Relaxed structures from a DFT study of SiH(NMe2)3 adsorbed on Si(111), with one H on each top Si atom

They can include metastable forms and reference structures, such as a clean host or a free molecule. Learned potentials proposed many of the starting structures, and made any amorphous part.

A slab (C6H37N3Si55), relaxed in r2SCAN+rVV10 with the first 27 atoms held:
101
Lattice="11.531 0 0 -5.7655 9.9862 0 0 0 31" pbc="T T F"
H 1.922 1.11 5
H 5.766 1.11 5
H 9.609 1.11 5
H 0 4.438 5
H 3.844 4.438 5
H 7.687 4.438 5
H -1.922 7.767 5
H 1.922 7.767 5
H 5.766 7.767 5
Si 1.922 1.11 6.496
Si 5.766 1.11 6.496
Si 9.609 1.11 6.496
Si 0 4.438 6.496
Si 3.844 4.438 6.496
Si 7.687 4.438 6.496
Si -1.922 7.767 6.496
Si 1.922 7.767 6.496
Si 5.766 7.767 6.496
Si 0 0 7.28
Si 3.844 0 7.28
Si 7.687 0 7.28
Si -1.922 3.329 7.28
Si 1.922 3.329 7.28
Si 5.766 3.329 7.28
Si -3.844 6.657 7.28
Si 0 6.657 7.28
Si 3.844 6.657 7.28
Si -1.92 3.329 9.627
Si 1.923 3.332 9.63
Si 5.766 3.334 9.629
Si 0.006 6.654 9.63
Si 3.845 6.658 9.636
Si 7.685 6.655 9.629
Si -1.918 9.985 9.619
Si 1.928 9.982 9.63
Si 5.764 9.985 9.63
Si 0.003 2.219 10.412
Si 3.846 2.215 10.4
Si 7.687 2.217 10.405
Si -1.919 5.549 10.408
Si 1.927 5.547 10.435
Si 5.764 5.549 10.434
Si -3.838 8.878 10.4
Si 0.002 8.876 10.405
Si 3.847 8.874 10.438
Si 3.847 2.211 12.743
Si -3.833 8.88 12.743
Si 0.004 2.219 12.762
Si 7.687 2.217 12.751
Si -1.918 5.55 12.756
Si 1.93 5.543 12.798
Si 5.764 5.549 12.795
Si 0.003 8.876 12.752
Si 3.854 8.876 12.801
Si 1.929 1.107 13.517
Si 5.767 1.107 13.517
Si 9.609 1.123 13.527
Si -0.006 4.435 13.53
Si 3.851 4.409 13.542
Si 7.696 4.433 13.512
Si -1.917 7.769 13.518
Si 1.914 7.772 13.539
Si 5.797 7.776 13.541
H 1.937 1.104 15.014
H 5.764 1.11 15.014
H 9.597 1.175 15.021
H 3.853 4.303 15.031
H -0.041 4.422 15.025
H 7.725 4.412 15.005
H -1.921 7.772 15.015
H 1.846 7.805 15.03
H 5.894 7.82 15.029
H 3.974 6.58 15.82
H 3.793 8.852 16.13
H 1.914 5.639 16.26
H 6.657 3.653 16.823
H 7.884 5.763 16.766
H 4.997 9.865 16.937
C 4.199 9.128 17.104
H 1.662 4.138 17.162
Si 4.442 6.362 17.213
C 1.913 5.204 17.26
H 7.118 7.228 17.398
H 5.016 3.621 17.487
N 5.912 5.516 17.481
C 7.213 6.153 17.542
C 6.001 4.073 17.596
H 3.4 9.628 17.672
H 1.106 5.681 17.835
N 4.704 7.959 17.786
N 3.204 5.38 17.885
H 7.698 5.973 18.512
H 6.413 3.777 18.571
H 6.064 8.972 19.041
C 5.238 8.25 19.099
H 3.061 3.761 19.232
C 3.268 4.841 19.226
H 5.622 7.341 19.564
H 4.262 4.992 19.651
H 4.474 8.677 19.764
H 2.536 5.319 19.892

A slab (C6H37N3Si55), relaxed in r2SCAN+rVV10 with the first 27 atoms held:
101
Lattice="11.531 0 0 -5.7655 9.9862 0 0 0 31" pbc="T T F"
H 1.922 1.11 5
H 5.766 1.11 5
H 9.609 1.11 5
H 0 4.438 5
H 3.844 4.438 5
H 7.687 4.438 5
H -1.922 7.767 5
H 1.922 7.767 5
H 5.766 7.767 5
Si 1.922 1.11 6.496
Si 5.766 1.11 6.496
Si 9.609 1.11 6.496
Si 0 4.438 6.496
Si 3.844 4.438 6.496
Si 7.687 4.438 6.496
Si -1.922 7.767 6.496
Si 1.922 7.767 6.496
Si 5.766 7.767 6.496
Si 0 0 7.28
Si 3.844 0 7.28
Si 7.687 0 7.28
Si -1.922 3.329 7.28
Si 1.922 3.329 7.28
Si 5.766 3.329 7.28
Si -3.844 6.657 7.28
Si 0 6.657 7.28
Si 3.844 6.657 7.28
Si 3.842 0.001 9.624
Si 7.688 0.001 9.626
Si 11.529 0 9.629
Si 1.921 3.328 9.629
Si 5.766 3.335 9.634
Si 9.609 3.327 9.629
Si 0 6.656 9.625
Si 3.849 6.654 9.634
Si 7.682 6.654 9.633
Si 0 2.218 10.419
Si 3.845 2.218 10.411
Si 7.686 2.218 10.415
Si -1.921 5.547 10.41
Si 1.922 5.548 10.412
Si -3.843 8.877 10.409
Si 0 8.876 10.4
Si 3.842 8.875 10.416
Si 5.767 5.548 10.451
Si -0.003 8.876 12.743
Si -0.001 2.218 12.772
Si 3.843 2.216 12.76
Si 7.687 2.217 12.766
Si -1.92 5.545 12.758
Si 1.919 5.548 12.761
Si 5.77 5.55 12.822
Si -3.844 8.879 12.757
Si 3.841 8.876 12.767
Si 1.925 1.107 13.528
Si 5.764 1.102 13.519
Si 9.607 1.107 13.531
Si 0 4.439 13.529
Si 3.83 4.429 13.534
Si 7.707 4.428 13.544
Si -1.92 7.766 13.507
Si 1.913 7.769 13.518
Si 5.768 7.787 13.543
H 1.931 1.102 15.025
H 5.759 1.073 15.015
H 9.604 1.105 15.028
H -0.001 4.447 15.025
H 3.767 4.389 15.026
H 7.781 4.393 15.036
H -1.902 7.776 15.001
H 1.877 7.78 15.012
H 5.779 7.871 15.035
H 5.802 5.572 15.928
H 5.622 3.31 16.329
H 3.753 6.566 16.254
H -1.874 6.398 16.845
H -3.092 8.52 16.802
H 3.478 8.096 17.098
H 6.774 2.328 17.244
C 3.719 7.033 17.239
C 5.98 3.083 17.334
Si 6.234 5.852 17.32
H -4.717 8.598 17.503
H -2.637 4.978 17.58
N -3.83 6.701 17.584
C -3.731 8.147 17.613
C -2.532 6.06 17.657
H 2.889 6.577 17.798
H 5.151 2.625 17.893
N 4.986 6.871 17.914
N 6.474 4.282 17.973
H -2.027 6.294 18.604
H -3.294 8.496 18.559
C 5.01 7.462 19.234
H 4.801 8.54 19.191
H 7.782 3.327 19.323
C 6.96 4.056 19.316
H 7.336 4.986 19.746
H 5.992 7.331 19.692
H 4.261 7.008 19.897
H 6.172 3.669 19.976

A slab (C6H37N3Si55), relaxed in r2SCAN+rVV10 with the first 27 atoms held:
101
Lattice="11.531 0 0 -5.7655 9.9862 0 0 0 31" pbc="T T F"
H 1.922 1.11 5
H 5.766 1.11 5
H 9.609 1.11 5
H 0 4.438 5
H 3.844 4.438 5
H 7.687 4.438 5
H -1.922 7.767 5
H 1.922 7.767 5
H 5.766 7.767 5
Si 1.922 1.11 6.496
Si 5.766 1.11 6.496
Si 9.609 1.11 6.496
Si 0 4.438 6.496
Si 3.844 4.438 6.496
Si 7.687 4.438 6.496
Si -1.922 7.767 6.496
Si 1.922 7.767 6.496
Si 5.766 7.767 6.496
Si 0 0 7.28
Si 3.844 0 7.28
Si 7.687 0 7.28
Si -1.922 3.329 7.28
Si 1.922 3.329 7.28
Si 5.766 3.329 7.28
Si -3.844 6.657 7.28
Si 0 6.657 7.28
Si 3.844 6.657 7.28
Si -1.922 3.328 9.626
Si 1.922 3.334 9.63
Si 5.764 3.334 9.629
Si 0.005 6.656 9.629
Si 3.844 6.656 9.639
Si 7.682 6.654 9.63
Si -1.921 9.985 9.619
Si 1.927 9.982 9.63
Si 5.763 9.982 9.629
Si 0.002 2.216 10.405
Si 3.843 2.215 10.401
Si 7.685 2.218 10.403
Si -1.92 5.55 10.405
Si 1.923 5.55 10.44
Si 5.763 5.547 10.443
Si -3.84 8.876 10.402
Si -0.001 8.877 10.403
Si 3.846 8.873 10.438
Si 3.841 2.213 12.744
Si 7.684 2.217 12.749
Si -3.839 8.875 12.746
Si 0 8.879 12.748
Si 0.002 2.215 12.751
Si -1.919 5.55 12.751
Si 5.762 5.545 12.809
Si 1.922 5.551 12.804
Si 3.848 8.874 12.801
Si 1.924 1.104 13.514
Si 5.763 1.109 13.514
Si 9.607 1.122 13.518
Si -0.011 4.428 13.52
Si 3.838 4.411 13.547
Si 7.704 4.429 13.52
Si -1.918 7.768 13.515
Si 1.907 7.782 13.548
Si 5.789 7.776 13.549
H 1.926 1.104 15.012
H 5.763 1.109 15.012
H 9.597 1.182 15.011
H 3.815 4.306 15.035
H -0.062 4.388 15.014
H 7.768 4.4 15.013
H -1.921 7.769 15.013
H 1.838 7.847 15.038
H 5.879 7.821 15.04
H 3.865 6.62 15.741
H 5.98 5.323 16.21
H 1.686 5.384 16.291
H 3.498 9.321 16.622
H 5.209 9.776 16.624
H 0.385 6.505 16.72
H 5.708 3.695 16.845
C 5.79 4.755 17.124
C 1.239 5.939 17.119
Si 3.855 6.686 17.23
C 4.395 9.372 17.244
N 2.222 6.814 17.717
H 6.676 4.861 17.769
H 0.846 5.205 17.838
N 4.583 5.23 17.758
N 4.719 8.064 17.768
H 9.968 0.11 18.049
H -4.728 8.359 17.968
H 0.9 8.293 18.422
C 5.931 8.032 18.553
H 4.091 3.448 18.759
C 1.709 7.642 18.783
H 6.12 7.021 18.912
C 4.219 4.52 18.961
H 2.505 8.271 19.182
H 3.277 4.908 19.352
H 5.855 8.694 19.426
H 1.301 7.039 19.607
H 4.981 4.617 19.75

A slab (C6H37N3Si55), relaxed in r2SCAN+rVV10 with the first 27 atoms held:
101
Lattice="11.531 0 0 -5.7655 9.9862 0 0 0 31" pbc="T T F"
H 1.922 1.11 5
H 5.766 1.11 5
H 9.609 1.11 5
H 0 4.438 5
H 3.844 4.438 5
H 7.687 4.438 5
H -1.922 7.767 5
H 1.922 7.767 5
H 5.766 7.767 5
Si 1.922 1.11 6.496
Si 5.766 1.11 6.496
Si 9.609 1.11 6.496
Si 0 4.438 6.496
Si 3.844 4.438 6.496
Si 7.687 4.438 6.496
Si -1.922 7.767 6.496
Si 1.922 7.767 6.496
Si 5.766 7.767 6.496
Si 0 0 7.28
Si 3.844 0 7.28
Si 7.687 0 7.28
Si -1.922 3.329 7.28
Si 1.922 3.329 7.28
Si 5.766 3.329 7.28
Si -3.844 6.657 7.28
Si 0 6.657 7.28
Si 3.844 6.657 7.28
Si 3.844 0 9.639
Si -1.921 3.328 9.62
Si 1.927 3.325 9.63
Si 5.763 3.326 9.629
Si -3.843 6.664 9.63
Si -0.002 6.663 9.629
Si 3.844 6.658 9.627
Si -5.761 9.985 9.629
Si 1.916 9.983 9.631
Si -0.001 2.22 10.404
Si 3.847 2.217 10.438
Si 7.691 2.219 10.403
Si -1.922 5.544 10.401
Si 1.919 5.548 10.403
Si 5.768 5.546 10.406
Si -3.842 8.879 10.439
Si -0.003 8.876 10.442
Si 3.845 8.879 10.407
Si 0.001 2.222 12.749
Si 7.692 2.218 12.748
Si -1.924 5.542 12.744
Si 1.918 5.548 12.749
Si 3.849 2.218 12.802
Si 5.768 5.546 12.752
Si -3.842 8.881 12.803
Si -0.004 8.874 12.807
Si 3.846 8.879 12.754
Si 1.909 1.125 13.548
Si 9.613 1.112 13.517
Si -0.002 4.438 13.514
Si 7.689 4.434 13.515
Si 3.842 4.454 13.518
Si -1.928 7.74 13.546
Si 1.936 7.76 13.522
Si 5.756 7.759 13.523
Si 5.788 1.118 13.55
H 9.611 1.114 15.014
H 1.844 1.189 15.038
H 5.877 1.158 15.041
H -0.002 4.439 15.012
H 7.693 4.434 15.013
H 3.829 4.519 15.01
H -1.949 7.635 15.035
H 1.993 7.733 15.016
H 5.711 7.723 15.017
H -1.892 9.937 15.759
H 0.183 8.585 16.256
H -4.094 8.737 16.355
H 3.549 2.676 16.565
H 5.259 3.133 16.595
H -5.378 9.888 16.748
H -0.114 6.994 16.968
Si 3.863 0.058 17.247
C 4.433 2.736 17.204
C -0.01 8.064 17.197
C -4.53 9.326 17.165
N 2.231 0.224 17.728
N 4.747 1.435 17.749
H 0.882 8.183 17.831
N -1.203 8.59 17.818
H -4.929 8.623 17.91
H 6.819 1.751 18.011
H 4.223 3.47 17.995
H 0.931 1.744 18.386
C 5.935 1.413 18.57
C 1.731 1.094 18.766
H 6.124 0.402 18.93
H -1.724 6.865 18.901
H 2.536 1.726 19.143
C -1.569 7.941 19.055
H 5.827 2.071 19.444
H -2.497 8.367 19.439
H 1.318 0.526 19.611
H -0.795 8.054 19.829
